Relaxed structures: FeGa on amorphous HfO2

The learned potential PET-MAD made the oxide and the electrode by melting and quenching. DFT then relaxed the atoms toward forces of 0.1 eV/Å.

A periodic stack of oxide and electrode (Fe40Ga39Hf42O84), relaxed in r2SCAN:
205
Lattice="10.5 0 0 0 10.5 0 0 0 26.6601" pbc="T T T"
O 8.896 2.993 0.149
Hf 3.913 5.624 0.113
Hf 5.394 0.022 0.332
O 1.278 2.074 0.822
O 6.987 9.09 0.825
Hf 6.912 6.947 0.966
O 0.195 7.651 1.16
O 5.543 5.572 1.49
O 9.056 0.681 1.576
O 3.395 4.157 1.571
O 0.623 4.542 1.588
O 3.138 6.747 1.657
O 4.571 9.332 1.738
Hf 10.356 9.546 1.936
O 1.835 9.736 1.859
O 5.981 0.992 2.081
O 8.553 6.362 2.194
Hf 1.949 3.102 2.497
Hf 0.018 6.143 2.566
Hf 3.093 8.53 2.82
O 6.501 7.545 2.885
Hf 6.763 9.533 2.893
Hf 4.273 5.285 3.065
O 8.82 8.795 3.141
O 2.92 1.556 3.444
Hf 9.061 1.788 3.353
O 10.476 0.112 3.708
Hf 4.915 1.592 3.672
O 0.337 2.82 3.68
O 5.277 3.615 3.691
O 1.232 7.415 3.651
O 2.586 4.487 4.047
O 7.751 0.486 4.11
O 7.98 3.276 4.096
O 4.163 7.082 4.081
Hf 8.06 6.979 4.205
O 5.144 10.102 4.194
O 9.611 5.51 4.313
O 2.402 9.465 4.703
Hf 1.416 0.871 5.02
O 6.538 5.923 5.105
O 7.207 8.742 5.057
Hf 9.101 9.87 5.298
O 9.687 7.917 5.449
O 9.79 1.634 5.494
Hf 6.406 3.796 5.499
Hf 9.616 3.775 5.527
O 5.688 1.773 5.585
Hf 1.254 7.997 5.605
O 2.366 2.273 6.028
Hf 4.685 6.798 5.957
Hf 6.009 10.1 6.029
Hf 2.524 4.248 6.124
O 4.612 4.712 6.241
O 2.662 6.63 6.226
O 0.552 9.959 6.358
O 0.639 4.533 6.482
O 8.016 3.959 6.634
O 5.025 8.573 6.754
O 7.867 10.356 6.856
Ga 7.91 0.579 8.546
Ga 0.751 10.211 8.496
Ga 0.273 7.211 8.716
Ga 2.71 4.449 9.131
Ga 5.184 3.764 9.214
Ga 1.093 2.48 9.322
Ga 2.934 9.374 9.477
Ga 8.305 3.279 9.666
Ga 5.404 9.98 9.681
Fe 6.393 1.75 9.94
Fe 9.668 0.938 10.009
Ga 10.38 4.946 9.992
Ga 3.846 1.568 10.063
Ga 6.634 5.554 10.063
Ga 2.453 6.807 10.268
Ga 9.651 8.996 10.26
Fe 8.752 6.702 10.534
Ga 6.629 8.029 10.577
Fe 7.604 10.312 11.055
Fe 1.725 0.905 11.188
Fe 10.172 2.804 11.43
Ga 4.05 4.87 11.541
Fe 1.721 4.186 11.552
Ga 1.51 8.796 11.772
Fe 7.959 2.003 11.929
Fe 3.793 10.031 11.95
Fe 8.561 4.694 11.955
Fe 0.172 6.708 12.013
Fe 5.645 1.077 12.133
Ga 6.104 3.616 12.109
Ga 4.563 7.379 12.146
Fe 10.187 0.276 12.246
Fe 8.461 8.293 12.379
Fe 3.361 2.093 12.529
Fe 2.416 6.348 12.883
Fe 6.835 6.472 12.905
Fe 6.048 9.172 13.051
Fe 1.103 2.224 13.258
Fe 0.032 4.495 13.365
Ga 8.31 10.426 13.642
Fe 1.931 10.492 13.569
Fe 9.297 2.392 13.86
Fe 9.027 6.47 13.87
Fe 0.005 8.736 13.869
Ga 2.547 4.12 14.023
Fe 7.531 4.119 14.085
Ga 3.096 8.462 14.144
Fe 4.41 0.276 14.199
Fe 4.808 2.802 14.249
Fe 5.044 5.199 14.192
Ga 6.867 1.691 14.465
Ga 0.761 6.47 14.774
Fe 7.683 8.369 14.813
Fe 5.308 7.587 14.911
Fe 0.049 0.516 14.951
Fe 2.61 1.853 15.167
Fe 3.143 6.251 15.354
Fe 7.247 6.071 15.542
Fe 0.612 3.004 15.59
Fe 9.385 4.662 15.585
Fe 2.668 10.163 15.998
Fe 6.176 3.623 16.102
Fe 8.858 2.242 16.243
Fe 3.702 3.94 16.216
Ga 5.393 9.675 16.333
Ga 4.632 1.555 16.503
Ga 8.465 10.206 16.631
Ga 5.149 5.821 16.832
Ga 9.41 7.024 16.751
Ga 0.698 8.784 16.826
Ga 1.533 5.141 16.924
Ga 3.324 7.992 17.199
Ga 0.515 0.94 17.348
Ga 6.997 7.926 17.27
Ga 6.851 1.689 17.591
Ga 7.894 4.431 17.594
Ga 2.49 2.422 17.818
Ga 10.285 3.58 17.962
Ga 5.124 7.72 18.953
O 6.014 1.625 19.416
O 8.53 10.353 19.947
Hf 4.331 2.537 20.261
O 5.828 8.973 20.327
Hf 1.246 3.575 20.503
O 3.179 4.289 20.455
O 0.414 5.376 20.462
Hf 6.743 0.209 20.648
O 5.022 6.629 20.556
O 7.723 6.576 20.601
Hf 10.257 0.054 20.809
O 2.624 1.88 21.04
O 10.409 2.038 21.026
O 1.673 9.809 21.184
O 5.517 3.846 21.398
Hf 9.387 6.046 21.454
O 10.022 8.332 21.562
O 4.865 0.842 21.667
Hf 6.478 7.608 21.734
Hf 4.142 5.434 21.85
O 7.401 1.511 22.11
O 8.848 4.106 22.089
Hf 3.07 0.365 22.31
Hf 1.456 8.073 22.308
O 2.427 6.319 22.37
Hf 7.025 3.403 22.593
O 1.147 3.588 22.619
O 7.16 9.475 22.565
O 9.856 0.291 22.754
O 3.259 8.936 22.981
Hf 10.013 2.425 23.119
O 8.118 7.049 23.123
O 0.072 6.318 23.19
O 5.143 6.939 23.165
O 3.61 4.291 23.521
Hf 9.144 8.86 23.531
Hf 1.615 5.095 23.95
Hf 6.771 0.575 23.962
O 5.686 2.393 24.003
O 0.714 8.776 23.982
O 2.706 1.213 24.114
O 7.228 4.663 24.143
O 8.224 2.258 24.301
O 10.097 4.084 24.496
Hf 8.954 5.883 24.686
Hf 4.213 8.112 24.654
O 8.316 10.152 24.849
Hf 3.907 2.825 24.889
O 5.356 9.842 24.927
O 0.235 1.707 25.157
O 2.744 6.654 25.199
O 9.334 7.776 25.299
O 2.275 3.922 25.633
Hf 7.097 3.539 25.796
O 0.412 5.821 25.798
O 2.627 9.163 25.8
Hf 0.867 7.861 25.915
Hf 1.898 0.558 26.06
O 5.108 3.981 26.071
O 5.234 7.115 26.138
Hf 9.029 0.979 26.212
O 6.854 1.329 26.153
Hf 0.325 3.662 26.417
O 7.831 5.484 26.376
O 3.811 1.274 26.465
O 0.099 9.972 26.513

A periodic stack of oxide and electrode (Fe40Ga39Hf42O84), relaxed in r2SCAN:
205
Lattice="10.5 0 0 0 10.5 0 0 0 26.2195" pbc="T T T"
O 0.724 0.904 0.089
O 6.694 8.728 0.075
O 9.284 7.779 0.185
Hf 5.437 2.959 0.263
Hf 7.715 10.484 0.298
O 4.393 1.169 0.647
O 0.962 5.601 0.605
O 7.247 1.891 0.733
Hf 2.704 7.07 0.961
O 3.862 8.849 1.077
O 3.933 3.541 1.441
O 9.45 10.138 1.504
O 7.12 6.844 1.805
O 2.153 0.399 1.858
O 9.776 3.027 1.883
O 4.521 6.589 1.877
Hf 5.65 8.363 1.855
O 6.282 3.973 1.975
Hf 9.995 8.168 2.018
Hf 0.235 1.162 2.139
O 6.768 10.095 2.102
Hf 0.454 4.664 2.348
Hf 3.486 1.713 2.442
O 9.554 6.161 2.463
O 1.405 7.803 2.495
O 2.472 5.502 2.56
Hf 7.747 2.798 2.748
Hf 4.555 4.834 2.911
O 1.665 2.841 2.971
O 8.928 1.235 3.638
O 8.787 8.399 3.579
Hf 7.852 6.413 3.693
O 3.906 0.327 3.838
O 6.444 1.689 3.84
O 6.21 8.329 3.943
O 0.754 0.383 4.011
O 4.111 3.035 4.016
O 8.422 4.315 3.975
Hf 7.427 10.242 4.02
O 6.026 5.512 4.203
Hf 2.115 6.736 4.233
O 0.743 5.173 4.393
O 3.428 8.247 4.618
Hf 2.168 3.479 4.919
O 3.464 5.281 4.947
O 0.988 8.123 5.197
Hf 2.269 10.042 5.151
Hf 4.822 1.416 5.389
O 0.248 2.961 5.401
O 8.9 6.527 5.484
Hf 9.939 1.115 5.576
O 6.197 10.38 5.598
O 2.686 1.727 5.66
Hf 5.085 8.658 5.681
O 8.728 9.926 5.657
Hf 9.249 4.359 5.899
Hf 9.741 8.267 6.029
Hf 5.419 5.116 6.143
O 3.856 10.126 6.411
O 8.601 2.415 6.546
O 0.712 10.318 6.532
O 5.47 2.935 6.552
O 5.467 7.007 6.608
O 7.342 4.707 6.657
Ga 6.931 3.125 7.794
Ga 0.495 5.005 8.197
Ga 0.569 0.591 8.413
Ga 3.709 4.884 8.379
Fe 8.935 1.846 8.619
Ga 10.017 7.8 8.744
Ga 2.157 2.519 8.777
Ga 6.691 9.155 9.104
Ga 8.493 5.449 9.221
Ga 1.972 6.994 9.419
Ga 2.102 9.584 9.531
Ga 6.231 6.561 9.567
Ga 4.323 8.454 9.763
Ga 8.996 10.163 9.898
Fe 7.655 3.343 10.077
Ga 6.448 1.27 10.238
Fe 2.135 4.547 10.228
Ga 10.348 3.153 10.27
Ga 5.304 4.05 10.535
Fe 10.355 5.945 10.645
Fe 3.984 6.149 10.767
Fe 8.424 7.815 10.79
Ga 4.227 0.277 11.064
Ga 2.415 2.393 11.467
Ga 0.945 0.255 11.613
Ga 0.305 8.29 11.565
Fe 8.603 1.591 11.651
Fe 7.514 5.68 11.65
Fe 7.018 9.632 11.727
Fe 5.642 7.569 11.857
Fe 1.884 6.498 11.976
Fe 9.128 4.024 12.263
Fe 0.977 4.295 12.33
Fe 2.787 8.907 12.291
Fe 6.818 3.353 12.454
Fe 3.429 4.544 12.46
Fe 9.23 9.915 12.688
Fe 9.926 6.351 12.988
Fe 0.106 2.02 13.082
Fe 5.626 5.294 13.22
Fe 7.696 7.62 13.155
Fe 2.925 0.682 13.271
Ga 4.576 2.551 13.341
Fe 5.041 9.439 13.32
Ga 6.787 1.054 13.428
Fe 3.74 7.002 13.421
Fe 1.295 7.884 14.025
Fe 0.851 10.316 14.116
Fe 2.132 2.951 14.153
Fe 7.916 5.343 14.245
Fe 8.416 2.77 14.283
Fe 10.289 4.189 14.473
Ga 1.875 5.529 14.452
Fe 7.229 9.487 14.528
Ga 5.724 7.373 14.761
Fe 9.516 8.63 14.793
Fe 9.085 0.594 14.878
Fe 4.791 0.705 14.997
Fe 6.247 3.414 15.015
Ga 3.245 9.034 15.091
Ga 4.11 4.799 15.197
Fe 10.23 6.378 15.38
Fe 0.338 2.16 15.636
Ga 2.497 0.982 15.838
Fe 7.91 7.291 15.963
Fe 6.903 1.159 16.082
Fe 8.658 4.587 16.412
Ga 1.092 8.168 16.545
Ga 5.567 9.391 16.51
Ga 6.263 5.572 16.644
Ga 4.503 2.48 16.755
Ga 0.627 4.444 16.84
Ga 0.3 10.45 16.82
Ga 8.242 9.591 16.89
Ga 9.052 1.956 17.185
Ga 6.859 3.184 17.524
Ga 2.245 2.944 17.717
Ga 9.693 6.564 17.717
Ga 5.949 6.046 19.076
O 9.193 2.062 19.195
O 6.982 9.899 19.414
O 1.856 2.142 19.51
Hf 8.572 4.321 19.522
O 5.38 2.062 19.904
Hf 7.407 1.279 19.962
O 4.99 7.418 20.082
Hf 3.568 1.335 20.173
O 5.041 4.881 20.305
O 7.624 6.006 20.265
O 2.238 5.485 20.405
O 10.273 3.971 20.542
O 3.889 9.984 20.539
O 0.727 10.354 20.486
Hf 0.162 1.766 20.676
Hf 5.7 9.239 20.707
O 7.441 3.289 20.845
O 10.023 7.065 21.018
Hf 3.796 6.238 21.273
O 8.888 1.019 21.52
Hf 0.646 5.471 21.521
Hf 5.522 3.398 21.551
Hf 0.465 8.831 21.622
O 6.391 0.494 21.711
O 3.769 2.2 21.928
O 2.083 7.615 21.964
Hf 8.113 6.88 22.117
O 6.502 8.299 22.329
O 1.009 2.056 22.502
O 4.057 4.574 22.6
O 9.15 8.734 22.57
O 9.254 5.269 22.832
O 6.584 5.368 22.925
Hf 7.67 0.984 23.194
O 1.586 4.803 23.164
O 4.294 7.132 23.164
O 6.538 2.676 23.322
Hf 2.675 2.998 23.514
O 0.912 9.564 23.53
Hf 7.938 4.12 23.905
O 9.031 2.406 23.968
Hf 2.497 7.906 24.01
O 0.536 7.007 24.111
Hf 4.848 5.381 24.32
O 7.979 7.444 24.281
Hf 5.799 8.589 24.286
Hf 0.335 1.339 24.419
O 2.516 1.186 24.51
Hf 9.781 8.544 24.528
O 3.915 9.288 24.594
O 6.605 10.478 24.6
O 9.136 10.495 24.845
O 4.142 3.533 24.944
O 0.991 3.221 24.954
Hf 0.457 5.132 24.954
O 3.047 6.303 25.274
O 5.682 6.869 25.383
O 6.514 4.527 25.468
O 8.99 5.054 25.478
O 1.687 8.584 25.946
Hf 7.592 6.502 26.083
Hf 2.76 10.425 26.123

A periodic stack of oxide and electrode (Fe40Ga39Hf42O84), relaxed in r2SCAN:
205
Lattice="10.5 0 0 0 10.5 0 0 0 25.579" pbc="T T T"
Hf 3.066 6.668 0.13
Hf 2.785 9.725 0.137
O 0.932 0.171 0.25
O 6.014 0.324 0.413
Hf 0.813 4.126 0.466
O 9.384 5.086 0.781
Hf 6.507 8.938 0.882
O 6.811 4.767 1.118
O 7.93 1.903 1.254
O 7.534 7.214 1.393
O 10.207 2.796 1.506
Hf 9.905 0.727 1.554
O 4.763 2.362 1.642
O 1.587 5.811 1.56
O 4.306 5.875 1.61
O 2.615 8.253 1.706
O 2.449 3.309 1.821
O 3.508 0.039 1.861
Hf 8.429 3.807 2.089
O 10.065 9.158 2.251
Hf 6.237 1.173 2.355
Hf 0.763 7.56 2.407
O 5.28 8.285 2.386
O 7.397 9.925 2.468
Hf 6.1 6.366 2.558
O 1.08 1.002 2.705
Hf 3.072 1.66 3.003
Hf 3.153 4.856 3.011
Hf 3.634 9.075 3.406
O 7.154 2.481 3.604
O 7.143 4.933 3.554
O 9.278 0.743 3.688
O 9.588 4.341 3.758
O 4.988 0.465 3.86
O 9.937 7.14 3.936
Hf 8.627 9.081 3.894
O 1.947 7.901 3.987
O 4.125 3.25 4.108
O 4.667 5.886 4.126
O 7.43 7.459 4.114
O 1.762 5.127 4.344
O 2.59 0.006 4.409
Hf 0.652 0.62 4.641
O 1.882 2.426 4.745
Hf 8.459 5.819 4.875
Hf 6.047 3.933 5.079
O 10.367 9.315 5.245
O 7.383 10.255 5.23
Hf 8.157 1.734 5.314
Hf 0.427 3.949 5.293
O 4.63 8.645 5.266
O 10.124 2.046 5.742
Hf 0.813 7.419 5.688
O 8.006 3.773 5.77
Hf 5.431 0.027 5.858
O 6.07 2.028 5.897
O 6.6 5.809 5.993
Hf 4.465 6.718 6.026
O 10.182 5.725 6.066
Hf 3.318 2.892 6.17
O 4.491 4.478 6.383
O 2.582 6.939 6.403
O 3.829 1.063 6.814
O 1.711 3.755 6.981
Ga 6.953 5.742 7.86
Ga 6.921 8.438 8.01
Ga 8.205 0.414 8.151
Ga 0.133 8.399 8.447
Ga 4.86 6.821 8.81
Ga 3.962 0.918 8.865
Ga 1.462 4.089 8.857
Fe 8.672 7.014 8.949
Ga 7.005 2.878 9.008
Ga 9.046 4.596 9.032
Ga 9.726 2.272 9.131
Fe 6.07 10.216 9.342
Ga 4.463 3.976 9.572
Ga 2.011 9.618 9.749
Fe 0.26 6.131 9.791
Ga 2.424 6.995 9.798
Fe 10.162 0.033 9.929
Ga 1.683 1.71 9.966
Fe 8.246 9.063 10.099
Fe 6.682 5.128 10.253
Ga 4.346 8.835 10.511
Fe 7.925 1.012 10.601
Fe 5.637 1.719 10.661
Fe 6.491 7.501 10.713
Fe 10.397 8.254 11.039
Fe 2.429 4.652 11.13
Fe 4.396 6.229 11.087
Fe 8.749 6.117 11.163
Ga 3.66 2.576 11.644
Ga 10.448 4.262 11.561
Fe 9.792 1.878 11.752
Ga 7.446 3.149 11.866
Ga 6.477 9.974 11.853
Fe 3.361 0.226 11.991
Fe 0.964 10.388 12.038
Fe 1.006 6.451 12.117
Fe 5.261 4.331 12.225
Fe 9.037 10.062 12.321
Fe 2.613 8.293 12.426
Fe 1.473 2.317 12.573
Fe 7.976 7.899 12.622
Fe 5.413 1.472 13.127
Fe 7.289 5.446 13.071
Ga 5.555 7.339 13.12
Ga 3.217 5.881 13.177
Fe 10.305 8.438 13.548
Fe 7.898 1.245 13.594
Fe 9.2 3.523 13.638
Fe 1.262 4.406 13.713
Fe 9.632 5.957 13.705
Fe 3.56 3.567 13.87
Ga 4.464 9.642 13.925
Fe 10.472 1.266 14.078
Fe 6.995 9.483 14.238
Fe 1.812 9.632 14.202
Ga 3.028 1.253 14.37
Fe 6.598 3.26 14.375
Fe 1.342 6.906 14.514
Ga 5.298 5.316 14.883
Fe 3.736 7.554 14.932
Ga 8.145 7.432 15.175
Fe 8.108 4.924 15.534
Ga 6.234 0.877 15.601
Fe 2.808 5.237 15.63
Ga 8.921 10.285 15.576
Fe 4.576 2.691 15.777
Ga 8.863 2.497 15.873
Ga 0.043 4.809 15.875
Ga 1.951 2.977 16.097
Ga 0.103 8.499 16.144
Ga 1.105 0.604 16.284
Ga 5.782 8.636 16.266
Ga 2.825 9.154 16.583
Ga 6.634 3.487 16.937
Ga 1.612 6.718 17.126
Ga 6.587 6.199 17.215
Fe 4.149 6.922 17.244
Ga 4.142 0.802 17.289
Ga 4.194 4.399 17.429
O 1.206 6.275 19.036
O 4.022 7.563 19.136
O 3.66 3.873 19.239
O 6.682 6.047 19.271
O 1.252 2.519 19.426
O 0.959 9.767 19.404
O 6.69 2.148 19.538
O 9.589 4.339 19.597
Hf 4.766 2.314 19.966
Hf 7.695 4.214 20.001
Hf 1.045 4.383 19.975
Hf 4.386 5.738 20.028
Hf 0.622 7.923 20.042
O 9.143 8.059 19.955
O 6.366 9.561 20.281
Hf 0.751 0.921 20.393
O 3.659 0.597 20.521
Hf 7.354 7.602 20.501
Hf 4.286 9.061 20.52
O 9.325 0.863 20.734
O 5.574 4.244 20.948
Hf 7.393 0.9 21.125
O 2.772 5.252 21.181
O 5.128 7.185 21.337
O 2.33 8.498 21.268
O 8.057 5.701 21.421
O 7.781 2.983 21.708
O 5.475 1.713 21.876
O 0.589 4.149 21.938
O 0.283 6.977 21.895
O 1.664 1.322 22.179
O 7.243 8.129 22.398
O 4.619 9.489 22.542
Hf 3.687 0.864 22.712
Hf 9.628 5.412 22.794
Hf 6.324 3.859 22.882
O 7.557 0.235 23.078
Hf 2.354 4.623 23.103
Hf 1.491 8.136 23.119
O 3.794 3.15 23.151
O 10.361 9.533 23.185
Hf 5.31 7.638 23.349
O 3.123 6.687 23.521
Hf 8.534 8.899 23.749
O 2.331 9.932 23.669
O 5.889 5.675 23.821
O 8.163 4.442 23.874
Hf 0.668 0.99 23.999
O 9.146 6.955 24.094
O 0.693 5.203 24.239
O 9.443 1.65 24.601
O 6.009 2.711 24.552
O 1.578 2.714 24.701
O 6.823 7.919 24.729
O 3.712 0.987 24.811
Hf 7.486 1.253 24.862
O 3.083 4.689 25.157
O 1.546 7.971 25.175
O 4.364 8.294 25.245
Hf 7.682 5.925 25.261
Hf 4.027 2.854 25.368
O 8.383 9.888 25.531

A periodic stack of oxide and electrode (Fe40Ga39Hf42O84), relaxed in r2SCAN:
205
Lattice="10.5 0 0 0 10.5 0 0 0 25.8451" pbc="T T T"
O 5 0.722 0.034
Hf 3.406 2.251 0.288
Hf 3.597 7.365 0.272
Hf 7.488 7.35 0.43
O 1.45 1.673 0.656
O 7.358 10.474 0.906
O 9.199 3.12 0.953
O 9.343 6.289 0.952
O 5.571 8.015 1.073
O 1.782 6.717 1.184
O 3.264 9.219 1.151
Hf 7.32 2.062 1.437
O 5.434 3.136 1.496
O 6.936 5.536 1.474
O 4.297 5.76 1.463
O 0.803 9.716 1.627
Hf 5.245 10.025 1.602
Hf 9.282 9.702 1.825
O 2.906 3.604 1.96
O 3.591 1.11 2.148
Hf 8.986 4.767 2.15
O 7.939 8.19 2.326
Hf 2.318 5.445 2.613
O 8.851 0.847 2.832
O 6.045 1.095 2.894
O 0.353 4.397 2.92
Hf 2.304 10.251 2.907
O 7.78 3.288 2.961
Hf 5.708 5.803 3.128
Hf 4.282 2.738 3.297
O 4.528 9.581 3.503
O 7.947 5.68 3.801
O 9.833 8.997 3.813
O 1.226 1.194 3.854
O 3.759 6.265 3.861
O 5.619 4.124 4.212
Hf 8.018 7.769 4.282
Hf 0.788 3.055 4.357
O 1.307 6.511 4.356
O 6.016 7.366 4.354
O 2.679 3.943 4.455
O 2.279 9.022 4.57
Hf 8.996 0.515 4.807
O 7.475 9.66 4.809
Hf 5.681 0.349 4.89
O 4.21 1.636 4.907
O 9.459 2.541 4.974
Hf 7.547 3.525 4.954
Hf 4.188 8.152 4.984
Hf 0.551 8.251 5.313
O 7.194 1.624 5.486
Hf 2.402 5.495 5.773
O 9.294 7.173 5.757
O 0.611 4.392 6.036
O 4.975 9.474 6.14
O 10.192 9.983 6.176
O 8.169 4.615 6.454
O 3.804 6.801 6.456
Hf 9.768 5.592 6.929
O 1.097 6.985 6.942
Ga 9.356 9.904 7.947
Ga 4.485 6.476 8.216
Ga 3.132 4.165 8.289
Ga 7.102 8.81 8.282
Ga 7.102 6.146 8.733
Ga 1.36 7.498 8.803
Ga 2.772 0.092 8.96
Ga 4.325 2.138 9.379
Ga 4.671 8.696 9.393
Fe 5.286 4.567 9.542
Ga 9.275 1.29 9.555
Ga 7.579 3.538 9.579
Ga 9.491 5.644 9.718
Fe 0.526 9.974 9.928
Ga 6.719 0.614 9.994
Ga 9.186 8.249 9.966
Ga 1.384 4.608 10.094
Ga 1.48 1.892 10.203
Fe 3.361 6.376 10.523
Fe 2.454 8.751 10.622
Fe 9.883 3.32 10.786
Fe 6.764 8.746 10.76
Fe 4.415 0.162 11.009
Fe 0.845 6.933 11.118
Ga 6.051 6.354 11.198
Fe 5.812 2.772 11.272
Ga 3.649 4.052 11.398
Fe 8.077 2.001 11.659
Fe 8.455 10.034 11.73
Fe 4.657 8.356 11.936
Fe 10.363 1.055 12.031
Fe 8.483 7.156 12.144
Fe 10.123 5.205 12.206
Ga 0.143 8.964 12.205
Fe 2.181 0.077 12.255
Ga 7.646 4.524 12.277
Fe 6.255 0.602 12.558
Fe 1.354 2.953 12.554
Fe 3.926 1.968 12.68
Fe 1.97 5.374 12.659
Fe 4.22 6.154 12.94
Fe 2.486 7.915 12.898
Fe 9.445 3.11 13.323
Ga 6.752 8.792 13.259
Ga 4.212 10.103 13.641
Ga 5.241 4.094 13.674
Fe 6.535 6.421 13.819
Fe 0.374 7.054 13.801
Fe 7.043 2.547 13.943
Fe 8.516 0.589 13.983
Fe 8.909 8.417 14.232
Fe 8.873 5.703 14.344
Ga 0.353 10.205 14.36
Fe 2.534 1.011 14.532
Ga 2.827 3.566 14.581
Fe 0.546 4.64 14.604
Fe 4.601 7.897 14.565
Fe 0.518 2.128 14.893
Fe 4.944 1.87 14.973
Ga 2.508 6.294 15.061
Fe 6.325 10.441 15.094
Fe 2.323 8.872 15.163
Fe 7.058 4.494 15.473
Fe 9.134 3.37 15.683
Ga 5.104 5.961 16.137
Ga 7.698 6.989 16.214
Fe 4.06 10.173 16.206
Fe 7.259 1.763 16.274
Ga 0.085 8.081 16.338
Ga 8.369 9.733 16.364
Ga 1.547 0.092 16.8
Ga 9.908 5.645 16.846
Ga 3.122 2.109 16.941
Ga 5.272 3.472 16.87
Ga 1.148 3.697 16.897
Ga 5.923 8.637 16.853
Ga 9.721 1.311 16.955
Ga 3.453 7.715 17.125
Ga 7.915 3.756 17.743
O 9.748 1.606 18.823
O 0.705 9.029 19.186
O 7.772 3.662 19.59
Hf 0.731 0.411 19.668
Hf 7.755 1.39 19.701
O 1.918 6.069 19.734
O 5.644 1.594 19.853
O 5.889 5.84 19.854
Hf 4.026 6.452 20.033
Hf 0.31 7.266 19.966
O 4.17 8.434 20.014
O 6.776 9.935 19.989
O 3.506 4.279 20.096
O 8.733 7.458 20.16
O 2.976 0.976 20.38
O 9.181 0.016 20.511
Hf 7.736 5.578 20.564
Hf 1.5 4.211 20.721
Hf 4.774 10.169 20.698
O 10.064 5.261 20.793
Hf 4.569 2.84 20.981
O 0.539 2.399 21.078
Hf 7.855 8.932 21.318
O 7.9 1.873 21.655
O 0.999 7.737 21.7
O 0.886 10.477 21.663
O 7.068 7.072 21.968
Hf 9.792 1.17 22.249
O 2.879 3.092 22.246
O 3.914 6.621 22.18
O 5.61 3.778 22.34
O 5.888 9.27 22.33
Hf 2.389 1.066 22.444
O 4.646 1.186 22.357
O 7.984 4.649 22.35
O 3.317 9.672 22.406
O 1.378 4.968 22.543
O 8.869 9.867 22.924
Hf 9.856 5.05 22.983
Hf 2.416 7.949 22.974
Hf 7.166 2.921 23.28
Hf 5.757 7.222 23.453
O 9.326 2.851 23.607
O 9.723 6.856 23.646
O 0.703 1.235 23.835
Hf 3.084 4.627 23.762
Hf 4.935 10.397 23.924
O 6.821 0.935 23.986
O 4.199 8.427 24.4
O 2.999 0.685 24.521
O 2.203 6.43 24.511
O 1.257 8.66 24.596
O 4.551 5.9 24.663
O 6.778 8.636 24.671
Hf 8.137 10.111 24.744
O 4.451 3.396 24.813
O 6.944 6.074 24.782
O 2.038 3.502 25.007
O 10.431 4.82 24.962
Hf 0.079 2.808 25.32
O 7.089 3.224 25.342
Hf 0.221 6.867 25.351
Hf 1.216 10.442 25.489
O 9.706 0.549 25.736
Hf 5.728 4.64 25.828
O 9.17 8.544 25.835
